Relaxed structures from a DFT study of an adlayer of NH3 on Si-terminated Mo5Si3(110)

They can include metastable forms and reference structures, such as a clean host or a free molecule. Learned potentials proposed many of the starting structures, and made any amorphous part.

A slab (H3Mo30NSi24), relaxed in rev-vdW-DF2 with the first 21 atoms held:
58
Lattice="10.0396 0 0 -0.743 10.012 0 0 0 22.5" pbc="T T F"
Si 9.141 0.834 6
Si 7.344 2.503 6
Si 5.547 4.172 6
Si 3.75 5.84 6
Si 1.953 7.509 6
Si 0.156 9.178 6
Mo 6.842 0.161 7.01
Mo 1.4 1.508 7.01
Mo 3.248 3.498 7.01
Mo 7.846 4.845 7.01
Mo -0.346 6.835 7.01
Mo 4.251 8.183 7.01
Si 4.121 0.834 7.129
Si 0.527 4.172 7.129
Si 6.973 7.509 7.129
Mo 8.93 2.409 8.058
Mo 5.758 2.597 8.058
Mo 5.335 5.746 8.058
Mo 2.164 5.935 8.058
Mo 1.741 9.083 8.058
Mo 8.61 9.272 8.058
Mo 5.004 0.015 9.433
Si 0.776 0.83 9.372
Si 7.471 0.826 9.376
Mo 3.239 1.654 9.433
Mo 1.411 3.355 9.425
Si 3.867 4.174 9.377
Si 7.222 4.173 9.364
Mo -0.352 4.998 9.442
Mo 7.861 6.693 9.443
Si 0.271 7.5 9.397
Si 3.622 7.51 9.373
Mo 6.093 8.329 9.427
Mo 8.953 2.42 10.713
Mo 5.739 2.578 10.718
Mo 5.347 5.771 10.715
Mo 2.13 5.94 10.739
Mo 1.754 9.098 10.713
Mo 8.618 9.235 10.739
Mo 6.856 0.17 11.735
Mo 1.413 1.538 11.719
Mo 3.258 3.512 11.735
Mo 7.809 4.806 11.7
Mo 4.281 8.196 11.721
Si 4.124 0.837 11.848
Si 0.536 4.161 11.819
Si 6.967 7.517 11.827
Mo -0.337 6.841 11.916
Si 9.149 0.834 12.745
Si 3.749 5.849 12.747
Si 7.354 2.503 12.753
Si 5.549 4.182 12.756
Si 2.016 7.568 12.77
Si 0.208 9.247 12.772
N 9.344 6.375 14.153
H 8.419 5.968 14.332
H 0.006 5.707 14.489
H 9.431 7.232 14.712

A slab (H3Mo30NSi24), relaxed in rev-vdW-DF2 with the first 21 atoms held:
58
Lattice="10.0396 0 0 -0.743 10.012 0 0 0 22.5" pbc="T T F"
Si 9.141 0.834 6
Si 7.344 2.503 6
Si 5.547 4.172 6
Si 3.75 5.84 6
Si 1.953 7.509 6
Si 0.156 9.178 6
Mo 6.842 0.161 7.01
Mo 1.4 1.508 7.01
Mo 3.248 3.498 7.01
Mo 7.846 4.845 7.01
Mo -0.346 6.835 7.01
Mo 4.251 8.183 7.01
Si 4.121 0.834 7.129
Si 0.527 4.172 7.129
Si 6.973 7.509 7.129
Mo 8.93 2.409 8.058
Mo 5.758 2.597 8.058
Mo 5.335 5.746 8.058
Mo 2.164 5.935 8.058
Mo 1.741 9.083 8.058
Mo 8.61 9.272 8.058
Mo 5.01 0.019 9.443
Si 0.77 0.836 9.373
Si 7.46 0.825 9.397
Mo 3.241 1.654 9.427
Mo 1.41 3.352 9.433
Si 3.876 4.164 9.376
Si 7.222 4.167 9.372
Mo -0.355 4.991 9.433
Mo 7.857 6.692 9.425
Si 0.272 7.512 9.377
Si 3.628 7.51 9.364
Mo 6.093 8.335 9.442
Mo 8.942 2.423 10.713
Mo 5.767 2.56 10.739
Mo 5.359 5.757 10.713
Mo 2.145 5.915 10.718
Mo 1.753 9.109 10.715
Mo 8.575 9.278 10.74
Mo 1.429 1.522 11.721
Mo 3.262 3.508 11.735
Mo 7.858 4.875 11.719
Mo -0.336 6.85 11.735
Mo 4.215 8.144 11.699
Si 4.115 0.842 11.827
Si 0.53 4.174 11.848
Si 6.982 7.498 11.819
Mo 6.851 0.166 11.915
Si 5.555 4.171 12.745
Si 0.155 9.187 12.747
Si 9.204 0.893 12.77
Si 7.396 2.572 12.772
Si 3.76 5.841 12.753
Si 1.955 7.52 12.756
N 5.75 9.711 14.153
H 4.83 9.29 14.331
H 6.461 9.055 14.491
H 6.564 0.559 14.71

A slab (H6Mo30N2Si24), relaxed in rev-vdW-DF2 with the first 21 atoms held:
62
Lattice="10.0396 0 0 -0.743 10.012 0 0 0 22.5" pbc="T T F"
Si 9.141 0.834 6
Si 7.344 2.503 6
Si 5.547 4.172 6
Si 3.75 5.84 6
Si 1.953 7.509 6
Si 0.156 9.178 6
Mo 6.842 0.161 7.01
Mo 1.4 1.508 7.01
Mo 3.248 3.498 7.01
Mo 7.846 4.845 7.01
Mo -0.346 6.835 7.01
Mo 4.251 8.183 7.01
Si 4.121 0.834 7.129
Si 0.527 4.172 7.129
Si 6.973 7.509 7.129
Mo 8.93 2.409 8.058
Mo 5.758 2.597 8.058
Mo 5.335 5.746 8.058
Mo 2.164 5.935 8.058
Mo 1.741 9.083 8.058
Mo 8.61 9.272 8.058
Mo 5.012 0.022 9.437
Si 0.77 0.838 9.361
Si 7.453 0.832 9.394
Mo 3.245 1.663 9.437
Mo 1.419 3.356 9.441
Si 3.873 4.157 9.394
Si 7.216 4.167 9.369
Mo -0.353 4.996 9.424
Mo 7.859 6.692 9.424
Si 0.278 7.507 9.374
Si 3.63 7.504 9.361
Mo 6.093 8.338 9.441
Mo 8.934 2.431 10.704
Mo 5.357 5.752 10.704
Mo 2.172 5.902 10.739
Mo 1.761 9.105 10.707
Mo 8.577 9.277 10.739
Mo 5.748 2.587 10.764
Mo 1.397 1.483 11.685
Mo 7.88 4.883 11.705
Mo -0.318 6.865 11.73
Mo 4.227 8.178 11.686
Si 4.124 0.837 11.812
Si 0.514 4.185 11.814
Si 6.986 7.497 11.814
Mo 6.864 0.182 11.899
Mo 3.267 3.521 11.899
Si 9.207 0.911 12.773
Si 7.402 2.578 12.776
Si 5.617 4.234 12.776
Si 3.821 5.911 12.772
Si 1.967 7.524 12.754
Si 0.169 9.193 12.753
N 2.805 3.162 14.143
N 5.797 9.707 14.143
H 2.553 2.186 14.334
H 4.838 9.397 14.336
H 2.014 3.748 14.431
H 6.429 8.951 14.428
H 6.745 0.521 14.717
H 3.619 3.415 14.716

A slab (H6Mo30N2Si24), relaxed in rev-vdW-DF2 with the first 21 atoms held:
62
Lattice="10.0396 0 0 -0.743 10.012 0 0 0 22.5" pbc="T T F"
Si 9.141 0.834 6
Si 7.344 2.503 6
Si 5.547 4.172 6
Si 3.75 5.84 6
Si 1.953 7.509 6
Si 0.156 9.178 6
Mo 6.842 0.161 7.01
Mo 1.4 1.508 7.01
Mo 3.248 3.498 7.01
Mo 7.846 4.845 7.01
Mo -0.346 6.835 7.01
Mo 4.251 8.183 7.01
Si 4.121 0.834 7.129
Si 0.527 4.172 7.129
Si 6.973 7.509 7.129
Mo 8.93 2.409 8.058
Mo 5.758 2.597 8.058
Mo 5.335 5.746 8.058
Mo 2.164 5.935 8.058
Mo 1.741 9.083 8.058
Mo 8.61 9.272 8.058
Mo 5.008 0.015 9.439
Si 0.779 0.846 9.392
Si 7.463 0.823 9.392
Mo 3.234 1.653 9.439
Mo 1.409 3.346 9.442
Si 3.877 4.165 9.361
Si 7.228 4.163 9.372
Mo -0.358 4.991 9.424
Mo 7.857 6.689 9.424
Si 0.271 7.517 9.372
Si 3.623 7.516 9.361
Mo 6.09 8.335 9.442
Mo 8.958 2.404 10.728
Mo 5.775 2.553 10.73
Mo 5.361 5.759 10.71
Mo 2.139 5.921 10.71
Mo 1.725 9.128 10.73
Mo 8.581 9.277 10.728
Mo 3.299 3.549 11.695
Mo 7.843 4.855 11.721
Mo -0.344 6.826 11.721
Mo 4.2 8.132 11.695
Si 4.122 0.834 11.81
Si 0.518 4.188 11.815
Si 6.982 7.493 11.815
Mo 6.82 0.15 11.894
Mo 1.423 1.518 11.894
Si 9.141 0.835 12.779
Si 7.397 2.555 12.775
Si 5.552 4.159 12.751
Si 3.75 5.84 12.755
Si 1.948 7.522 12.751
Si 0.103 9.126 12.775
N 1.768 1.991 14.137
N 5.732 9.689 14.137
H 2.71 2.357 14.319
H 4.795 9.31 14.318
H 1.094 2.699 14.447
H 6.416 8.991 14.45
H 6.605 0.526 14.699
H 1.625 1.144 14.701

A slab (H6Mo30N2Si24), relaxed in rev-vdW-DF2 with the first 21 atoms held:
62
Lattice="10.0396 0 0 -0.743 10.012 0 0 0 22.5" pbc="T T F"
Si 9.141 0.834 6
Si 7.344 2.503 6
Si 5.547 4.172 6
Si 3.75 5.84 6
Si 1.953 7.509 6
Si 0.156 9.178 6
Mo 6.842 0.161 7.01
Mo 1.4 1.508 7.01
Mo 3.248 3.498 7.01
Mo 7.846 4.845 7.01
Mo -0.346 6.835 7.01
Mo 4.251 8.183 7.01
Si 4.121 0.834 7.129
Si 0.527 4.172 7.129
Si 6.973 7.509 7.129
Mo 8.93 2.409 8.058
Mo 5.758 2.597 8.058
Mo 5.335 5.746 8.058
Mo 2.164 5.935 8.058
Mo 1.741 9.083 8.058
Mo 8.61 9.272 8.058
Mo 5.008 0.017 9.424
Si 0.778 0.83 9.361
Si 7.466 0.833 9.374
Mo 3.242 1.664 9.441
Mo 1.418 3.359 9.437
Si 3.859 4.17 9.394
Si 7.215 4.175 9.361
Mo -0.349 5 9.437
Mo 7.864 6.693 9.441
Si 0.279 7.494 9.394
Si 3.622 7.505 9.369
Mo 6.092 8.333 9.424
Mo 8.949 2.43 10.706
Mo 5.725 2.603 10.739
Mo 5.34 5.768 10.704
Mo 1.763 9.09 10.704
Mo 8.617 9.24 10.739
Mo 2.154 5.924 10.764
Mo 6.87 0.191 11.73
Mo 1.376 1.503 11.685
Mo 7.843 4.821 11.686
Mo 4.286 8.22 11.705
Si 4.135 0.823 11.814
Si 0.53 4.175 11.812
Si 6.96 7.522 11.814
Mo 3.27 3.519 11.899
Mo -0.327 6.859 11.899
Si 9.155 0.849 12.753
Si 7.357 2.518 12.754
Si 5.612 4.249 12.772
Si 3.807 5.915 12.775
Si 2.023 7.572 12.776
Si 0.227 9.249 12.773
N 2.946 3.029 14.142
N 9.25 6.501 14.143
H 2.005 2.663 14.328
H 9.011 5.522 14.336
H 3.62 2.316 14.441
H 8.45 7.077 14.428
H 3.095 3.871 14.712
H 0.02 6.767 14.718

A slab (H6Mo30N2Si24), relaxed in rev-vdW-DF2 with the first 21 atoms held:
62
Lattice="10.0396 0 0 -0.743 10.012 0 0 0 22.5" pbc="T T F"
Si 9.141 0.834 6
Si 7.344 2.503 6
Si 5.547 4.172 6
Si 3.75 5.84 6
Si 1.953 7.509 6
Si 0.156 9.178 6
Mo 6.842 0.161 7.01
Mo 1.4 1.508 7.01
Mo 3.248 3.498 7.01
Mo 7.846 4.845 7.01
Mo -0.346 6.835 7.01
Mo 4.251 8.183 7.01
Si 4.121 0.834 7.129
Si 0.527 4.172 7.129
Si 6.973 7.509 7.129
Mo 8.93 2.409 8.058
Mo 5.758 2.597 8.058
Mo 5.335 5.746 8.058
Mo 2.164 5.935 8.058
Mo 1.741 9.083 8.058
Mo 8.61 9.272 8.058
Mo 5.013 0.018 9.441
Si 0.771 0.83 9.369
Si 7.467 0.82 9.394
Mo 3.241 1.659 9.424
Mo 1.414 3.354 9.424
Si 3.872 4.17 9.374
Si 7.223 4.167 9.361
Mo -0.353 5.001 9.441
Mo 7.863 6.696 9.437
Si 0.265 7.507 9.394
Si 3.621 7.512 9.361
Mo 6.096 8.337 9.437
Mo 8.951 2.415 10.704
Mo 5.766 2.565 10.739
Mo 5.355 5.767 10.706
Mo 2.131 5.94 10.739
Mo 1.746 9.105 10.704
Mo 8.6 9.261 10.764
Mo 1.435 1.545 11.706
Mo 3.276 3.528 11.731
Mo 7.821 4.841 11.685
Mo 4.249 8.158 11.685
Si 4.109 0.847 11.814
Si 0.541 4.16 11.814
Si 6.976 7.512 11.812
Mo 6.861 0.184 11.899
Mo -0.324 6.856 11.899
Si 9.212 0.897 12.776
Si 7.416 2.574 12.773
Si 5.561 4.187 12.754
Si 3.764 5.855 12.754
Si 2.019 7.586 12.773
Si 0.213 9.253 12.776
N 9.391 6.369 14.143
N 5.656 9.837 14.143
H 8.439 6.033 14.331
H 5.391 8.863 14.332
H 5.616 0.421 14.434
H 0.003 5.632 14.435
H 7.217 0.065 14.715
H -0.47 7.203 14.715

A slab (H9Mo30N3Si24), relaxed in rev-vdW-DF2 with the first 21 atoms held:
66
Lattice="10.0396 0 0 -0.743 10.012 0 0 0 22.5" pbc="T T F"
Si 9.141 0.834 6
Si 7.344 2.503 6
Si 5.547 4.172 6
Si 3.75 5.84 6
Si 1.953 7.509 6
Si 0.156 9.178 6
Mo 6.842 0.161 7.01
Mo 1.4 1.508 7.01
Mo 3.248 3.498 7.01
Mo 7.846 4.845 7.01
Mo -0.346 6.835 7.01
Mo 4.251 8.183 7.01
Si 4.121 0.834 7.129
Si 0.527 4.172 7.129
Si 6.973 7.509 7.129
Mo 8.93 2.409 8.058
Mo 5.758 2.597 8.058
Mo 5.335 5.746 8.058
Mo 2.164 5.935 8.058
Mo 1.741 9.083 8.058
Mo 8.61 9.272 8.058
Mo 5.017 0.021 9.433
Si 0.771 0.83 9.359
Si 7.463 0.827 9.389
Mo 3.245 1.666 9.434
Mo 1.423 3.359 9.433
Si 3.868 4.165 9.389
Si 7.216 4.168 9.359
Mo -0.349 5.003 9.434
Mo 7.868 6.696 9.433
Si 0.274 7.502 9.389
Si 3.622 7.505 9.359
Mo 6.096 8.341 9.434
Mo 8.944 2.424 10.697
Mo 5.35 5.761 10.697
Mo 1.756 9.099 10.697
Mo 5.752 2.588 10.765
Mo 2.158 5.926 10.765
Mo 8.603 9.263 10.765
Mo 1.405 1.512 11.671
Mo 7.85 4.849 11.671
Mo 4.256 8.186 11.671
Si 4.125 0.831 11.801
Si 0.53 4.168 11.801
Si 6.976 7.505 11.801
Mo 6.88 0.195 11.878
Mo 3.286 3.532 11.878
Mo -0.308 6.87 11.878
Si 9.216 0.918 12.78
Si 7.419 2.583 12.781
Si 5.621 4.256 12.78
Si 3.824 5.92 12.781
Si 2.027 7.593 12.78
Si 0.23 9.258 12.781
N 2.933 3.072 14.131
N 9.377 6.409 14.13
N 5.783 9.747 14.131
H 1.955 2.822 14.315
H 8.398 6.157 14.314
H 4.804 9.495 14.314
H 3.513 2.273 14.407
H -0.081 5.611 14.408
H 6.365 8.95 14.408
H 6.784 0.547 14.707
H 3.193 3.882 14.707
H -0.404 7.22 14.706

A slab (H9Mo30N3Si24), relaxed in rev-vdW-DF2 with the first 21 atoms held:
66
Lattice="10.0396 0 0 -0.743 10.012 0 0 0 22.5" pbc="T T F"
Si 9.141 0.834 6
Si 7.344 2.503 6
Si 5.547 4.172 6
Si 3.75 5.84 6
Si 1.953 7.509 6
Si 0.156 9.178 6
Mo 6.842 0.161 7.01
Mo 1.4 1.508 7.01
Mo 3.248 3.498 7.01
Mo 7.846 4.845 7.01
Mo -0.346 6.835 7.01
Mo 4.251 8.183 7.01
Si 4.121 0.834 7.129
Si 0.527 4.172 7.129
Si 6.973 7.509 7.129
Mo 8.93 2.409 8.058
Mo 5.758 2.597 8.058
Mo 5.335 5.746 8.058
Mo 2.164 5.935 8.058
Mo 1.741 9.083 8.058
Mo 8.61 9.272 8.058
Mo 5.011 0.018 9.435
Si 0.765 0.844 9.358
Si 7.452 0.835 9.388
Mo 3.241 1.661 9.436
Mo 1.418 3.353 9.437
Si 3.876 4.155 9.388
Si 7.226 4.179 9.386
Mo -0.359 4.995 9.435
Mo 7.859 6.686 9.435
Si 0.278 7.508 9.358
Si 3.635 7.499 9.358
Mo 6.089 8.337 9.436
Mo 8.912 2.447 10.717
Mo 5.749 2.587 10.748
Mo 5.373 5.731 10.717
Mo 2.179 5.895 10.729
Mo 1.762 9.105 10.703
Mo 8.57 9.285 10.728
Mo 1.38 1.468 11.681
Mo -0.281 6.906 11.69
Mo 4.212 8.159 11.682
Si 4.122 0.834 11.809
Si 0.524 4.176 11.798
Si 6.975 7.51 11.795
Mo 6.853 0.154 11.875
Mo 3.24 3.508 11.879
Mo 7.877 4.881 11.864
Si 9.192 0.912 12.771
Si 7.348 2.516 12.792
Si 5.561 4.175 12.79
Si 3.823 5.896 12.773
Si 1.964 7.511 12.759
Si 0.157 9.191 12.758
N 2.793 3.134 14.127
N 8.253 5.328 14.114
N 5.771 9.697 14.125
H 2.454 2.18 14.302
H 9.065 5.937 14.272
H 4.856 9.266 14.3
H 2.07 3.789 14.441
H 6.495 9.045 14.445
H 7.423 5.787 14.507
H 8.394 4.444 14.617
H 6.591 0.551 14.673
H 3.644 3.297 14.68

A slab (H9Mo30N3Si24), relaxed in rev-vdW-DF2 with the first 21 atoms held:
66
Lattice="10.0396 0 0 -0.743 10.012 0 0 0 22.5" pbc="T T F"
Si 9.141 0.834 6
Si 7.344 2.503 6
Si 5.547 4.172 6
Si 3.75 5.84 6
Si 1.953 7.509 6
Si 0.156 9.178 6
Mo 6.842 0.161 7.01
Mo 1.4 1.508 7.01
Mo 3.248 3.498 7.01
Mo 7.846 4.845 7.01
Mo -0.346 6.835 7.01
Mo 4.251 8.183 7.01
Si 4.121 0.834 7.129
Si 0.527 4.172 7.129
Si 6.973 7.509 7.129
Mo 8.93 2.409 8.058
Mo 5.758 2.597 8.058
Mo 5.335 5.746 8.058
Mo 2.164 5.935 8.058
Mo 1.741 9.083 8.058
Mo 8.61 9.272 8.058
Mo 4.998 0.003 9.434
Si 0.78 0.842 9.389
Si 7.472 0.839 9.359
Mo 3.226 1.647 9.433
Mo 1.404 3.34 9.434
Si 3.878 4.176 9.359
Si 7.225 4.179 9.389
Mo -0.368 4.985 9.433
Mo 7.849 6.678 9.434
Si 0.283 7.513 9.359
Si 3.631 7.516 9.389
Mo 6.077 8.322 9.433
Mo 5.744 2.582 10.697
Mo 2.15 5.92 10.697
Mo 8.595 9.257 10.697
Mo 8.936 2.418 10.765
Mo 5.342 5.755 10.765
Mo 1.748 9.093 10.765
Mo 6.838 0.158 11.671
Mo 3.244 3.495 11.671
Mo -0.35 6.833 11.671
Si 4.117 0.839 11.801
Si 0.523 4.176 11.801
Si 6.969 7.514 11.801
Mo 1.362 1.475 11.878
Mo 7.808 4.812 11.878
Mo 4.213 8.149 11.878
Si 9.067 0.75 12.779
Si 7.27 2.424 12.781
Si 5.473 4.088 12.779
Si 3.676 5.761 12.781
Si 1.878 7.425 12.779
Si 0.081 9.098 12.781
N 1.714 1.94 14.13
N 8.16 5.278 14.13
N 4.566 8.615 14.13
H 2.676 2.255 14.308
H 9.121 5.594 14.308
H 5.527 8.929 14.308
H 1.082 2.693 14.42
H 7.526 6.029 14.421
H 3.934 9.369 14.42
H 1.516 1.109 14.7
H 7.963 4.446 14.7
H 4.366 7.784 14.7

A slab (H12Mo30N4Si24), relaxed in rev-vdW-DF2 with the first 21 atoms held:
70
Lattice="10.0396 0 0 -0.743 10.012 0 0 0 22.5" pbc="T T F"
Si 9.141 0.834 6
Si 7.344 2.503 6
Si 5.547 4.172 6
Si 3.75 5.84 6
Si 1.953 7.509 6
Si 0.156 9.178 6
Mo 6.842 0.161 7.01
Mo 1.4 1.508 7.01
Mo 3.248 3.498 7.01
Mo 7.846 4.845 7.01
Mo -0.346 6.835 7.01
Mo 4.251 8.183 7.01
Si 4.121 0.834 7.129
Si 0.527 4.172 7.129
Si 6.973 7.509 7.129
Mo 8.93 2.409 8.058
Mo 5.758 2.597 8.058
Mo 5.335 5.746 8.058
Mo 2.164 5.935 8.058
Mo 1.741 9.083 8.058
Mo 8.61 9.272 8.058
Mo 5.006 0.01 9.433
Si 0.775 0.829 9.362
Si 7.471 0.834 9.363
Mo 3.239 1.659 9.435
Mo 1.418 3.356 9.438
Si 3.865 4.171 9.39
Si 7.207 4.174 9.356
Mo -0.352 4.999 9.435
Mo 7.86 6.688 9.427
Si 0.283 7.491 9.384
Si 3.634 7.513 9.386
Mo 6.088 8.33 9.428
Mo 8.96 2.432 10.724
Mo 5.709 2.609 10.731
Mo 5.32 5.783 10.736
Mo 2.154 5.923 10.746
Mo 1.781 9.072 10.715
Mo 8.632 9.224 10.734
Mo 6.9 0.217 11.69
Mo 1.387 1.486 11.683
Mo 7.834 4.834 11.664
Si 4.13 0.839 11.8
Si 0.515 4.17 11.816
Si 6.968 7.515 11.793
Mo 3.241 3.502 11.862
Mo -0.356 6.849 11.861
Mo 4.281 8.215 11.861
Si 9.162 0.777 12.746
Si 7.357 2.513 12.721
Si 5.598 4.27 12.791
Si 3.736 5.851 12.8
Si 1.963 7.508 12.789
Si 0.256 9.239 12.786
N 2.874 3.077 14.121
N 9.289 6.486 14.129
N 4.628 8.641 14.121
H 2.626 2.094 14.289
H 8.308 6.217 14.277
H 5.591 8.961 14.276
H 2.099 3.664 14.445
H 3.986 9.382 14.422
H -0.146 5.723 14.451
H 3.718 3.322 14.657
H -0.533 7.333 14.671
H 4.444 7.794 14.675
N 7.67 2.686 14.755
H 8.652 2.956 14.898
H 7.047 3.432 15.097
H 7.498 1.802 15.249

A slab (H12Mo30N4Si24), relaxed in rev-vdW-DF2 with the first 21 atoms held:
70
Lattice="10.0396 0 0 -0.743 10.012 0 0 0 22.5" pbc="T T F"
Si 9.141 0.834 6
Si 7.344 2.503 6
Si 5.547 4.172 6
Si 3.75 5.84 6
Si 1.953 7.509 6
Si 0.156 9.178 6
Mo 6.842 0.161 7.01
Mo 1.4 1.508 7.01
Mo 3.248 3.498 7.01
Mo 7.846 4.845 7.01
Mo -0.346 6.835 7.01
Mo 4.251 8.183 7.01
Si 4.121 0.834 7.129
Si 0.527 4.172 7.129
Si 6.973 7.509 7.129
Mo 8.93 2.409 8.058
Mo 5.758 2.597 8.058
Mo 5.335 5.746 8.058
Mo 2.164 5.935 8.058
Mo 1.741 9.083 8.058
Mo 8.61 9.272 8.058
Mo 5.006 0.01 9.433
Si 0.775 0.829 9.362
Si 7.471 0.834 9.363
Mo 3.239 1.659 9.435
Mo 1.418 3.356 9.438
Si 3.865 4.171 9.39
Si 7.207 4.174 9.356
Mo -0.352 4.999 9.434
Mo 7.86 6.688 9.427
Si 0.283 7.491 9.385
Si 3.633 7.513 9.386
Mo 6.088 8.33 9.428
Mo 8.96 2.432 10.723
Mo 5.709 2.609 10.732
Mo 5.32 5.783 10.736
Mo 2.154 5.923 10.746
Mo 1.781 9.072 10.715
Mo 8.632 9.224 10.734
Mo 6.9 0.216 11.69
Mo 1.387 1.486 11.683
Mo 7.834 4.834 11.665
Si 4.13 0.839 11.8
Si 0.515 4.17 11.815
Si 6.969 7.515 11.794
Mo 3.24 3.502 11.862
Mo -0.355 6.849 11.861
Mo 4.281 8.215 11.86
Si 9.161 0.778 12.746
Si 7.356 2.513 12.721
Si 5.597 4.27 12.791
Si 3.736 5.851 12.8
Si 1.963 7.509 12.789
Si 0.255 9.238 12.786
N 2.873 3.078 14.121
N 9.294 6.485 14.131
N 4.628 8.64 14.121
H 2.64 2.092 14.29
H 8.303 6.265 14.286
H 5.593 8.954 14.277
H 2.088 3.654 14.441
H -0.18 5.686 14.436
H 3.99 9.385 14.421
H 3.712 3.338 14.659
H -0.478 7.313 14.679
H 4.439 7.794 14.675
N 7.653 2.675 14.758
H 8.639 2.921 14.915
H 7.042 3.434 15.096
H 7.454 1.794 15.247

A slab (H12Mo30N4Si24), relaxed in rev-vdW-DF2 with the first 21 atoms held:
70
Lattice="10.0396 0 0 -0.743 10.012 0 0 0 22.5" pbc="T T F"
Si 9.141 0.834 6
Si 7.344 2.503 6
Si 5.547 4.172 6
Si 3.75 5.84 6
Si 1.953 7.509 6
Si 0.156 9.178 6
Mo 6.842 0.161 7.01
Mo 1.4 1.508 7.01
Mo 3.248 3.498 7.01
Mo 7.846 4.845 7.01
Mo -0.346 6.835 7.01
Mo 4.251 8.183 7.01
Si 4.121 0.834 7.129
Si 0.527 4.172 7.129
Si 6.973 7.509 7.129
Mo 8.93 2.409 8.058
Mo 5.758 2.597 8.058
Mo 5.335 5.746 8.058
Mo 2.164 5.935 8.058
Mo 1.741 9.083 8.058
Mo 8.61 9.272 8.058
Mo 5.012 0.018 9.438
Si 0.761 0.837 9.356
Si 7.459 0.834 9.389
Mo 3.242 1.661 9.434
Mo 1.415 3.351 9.427
Si 3.877 4.154 9.385
Si 7.228 4.176 9.386
Mo -0.357 4.993 9.428
Mo 7.858 6.685 9.433
Si 0.283 7.509 9.363
Si 3.626 7.503 9.362
Mo 6.09 8.334 9.436
Mo 8.915 2.445 10.735
Mo 5.748 2.586 10.746
Mo 5.376 5.735 10.716
Mo 2.187 5.887 10.734
Mo 1.771 9.107 10.723
Mo 8.56 9.284 10.731
Mo 1.39 1.497 11.665
Mo -0.288 6.892 11.691
Mo 4.237 8.159 11.683
Si 4.11 0.832 11.815
Si 0.523 4.178 11.793
Si 6.981 7.514 11.801
Mo 6.834 0.165 11.86
Mo 3.239 3.512 11.862
Mo 7.875 4.878 11.86
Si 1.973 7.452 12.745
Si 0.167 9.188 12.722
Si 9.192 0.931 12.79
Si 7.332 2.514 12.799
Si 5.558 4.171 12.79
Si 3.85 5.9 12.787
N 2.851 3.15 14.132
N 8.221 5.305 14.121
N 5.723 9.748 14.119
H 1.847 3.015 14.297
H 9.186 5.619 14.277
H 5.369 8.797 14.281
H 3.345 2.297 14.413
H 7.583 6.05 14.419
H 5.777 0.407 14.474
H 6.603 9.884 14.635
H 3.199 3.941 14.691
H 8.031 4.46 14.676
N 0.479 9.359 14.757
H 1.477 9.555 14.908
H 0.65 0.137 15.09
H 0.238 8.494 15.258

A slab (H12Mo30N4Si24), relaxed in rev-vdW-DF2 with the first 21 atoms held:
70
Lattice="10.0396 0 0 -0.743 10.012 0 0 0 22.5" pbc="T T F"
Si 9.141 0.834 6
Si 7.344 2.503 6
Si 5.547 4.172 6
Si 3.75 5.84 6
Si 1.953 7.509 6
Si 0.156 9.178 6
Mo 6.842 0.161 7.01
Mo 1.4 1.508 7.01
Mo 3.248 3.498 7.01
Mo 7.846 4.845 7.01
Mo -0.346 6.835 7.01
Mo 4.251 8.183 7.01
Si 4.121 0.834 7.129
Si 0.527 4.172 7.129
Si 6.973 7.509 7.129
Mo 8.93 2.409 8.058
Mo 5.758 2.597 8.058
Mo 5.335 5.746 8.058
Mo 2.164 5.935 8.058
Mo 1.741 9.083 8.058
Mo 8.61 9.272 8.058
Mo 5.014 0.022 9.43
Si 0.768 0.828 9.355
Si 7.458 0.836 9.394
Mo 3.243 1.664 9.425
Mo 1.42 3.358 9.434
Si 3.863 4.167 9.384
Si 7.221 4.156 9.364
Mo -0.35 5 9.436
Mo 7.865 6.693 9.434
Si 0.28 7.497 9.389
Si 3.618 7.505 9.36
Mo 6.093 8.34 9.435
Mo 8.941 2.429 10.726
Mo 5.353 5.762 10.693
Mo 1.752 9.098 10.714
Mo 8.61 9.236 10.744
Mo 5.741 2.593 10.769
Mo 2.156 5.925 10.765
Mo 1.427 1.514 11.655
Mo 7.849 4.868 11.676
Mo 4.259 8.184 11.667
Si 4.117 0.833 11.792
Si 0.529 4.161 11.81
Si 6.972 7.509 11.805
Mo 6.867 0.192 11.9
Mo 3.281 3.524 11.858
Mo -0.304 6.86 11.871
Si 9.194 0.893 12.729
Si 7.343 2.594 12.771
Si 5.612 4.284 12.784
Si 3.823 5.915 12.778
Si 2.035 7.578 12.791
Si 0.241 9.254 12.796
N 2.952 3.138 14.137
N 9.351 6.442 14.129
N 5.653 9.693 14.12
H 4.767 9.176 14.213
H 2.789 2.136 14.296
H 8.395 6.104 14.297
H 2.127 3.662 14.446
H -0.032 5.723 14.448
H 6.394 9.106 14.518
H 6.319 0.558 14.654
N 9.468 1.399 14.741
H 9.775 2.381 14.717
H 3.769 3.453 14.678
H -0.523 7.303 14.669
H 0.2 0.807 15.084
H 8.648 1.333 15.357
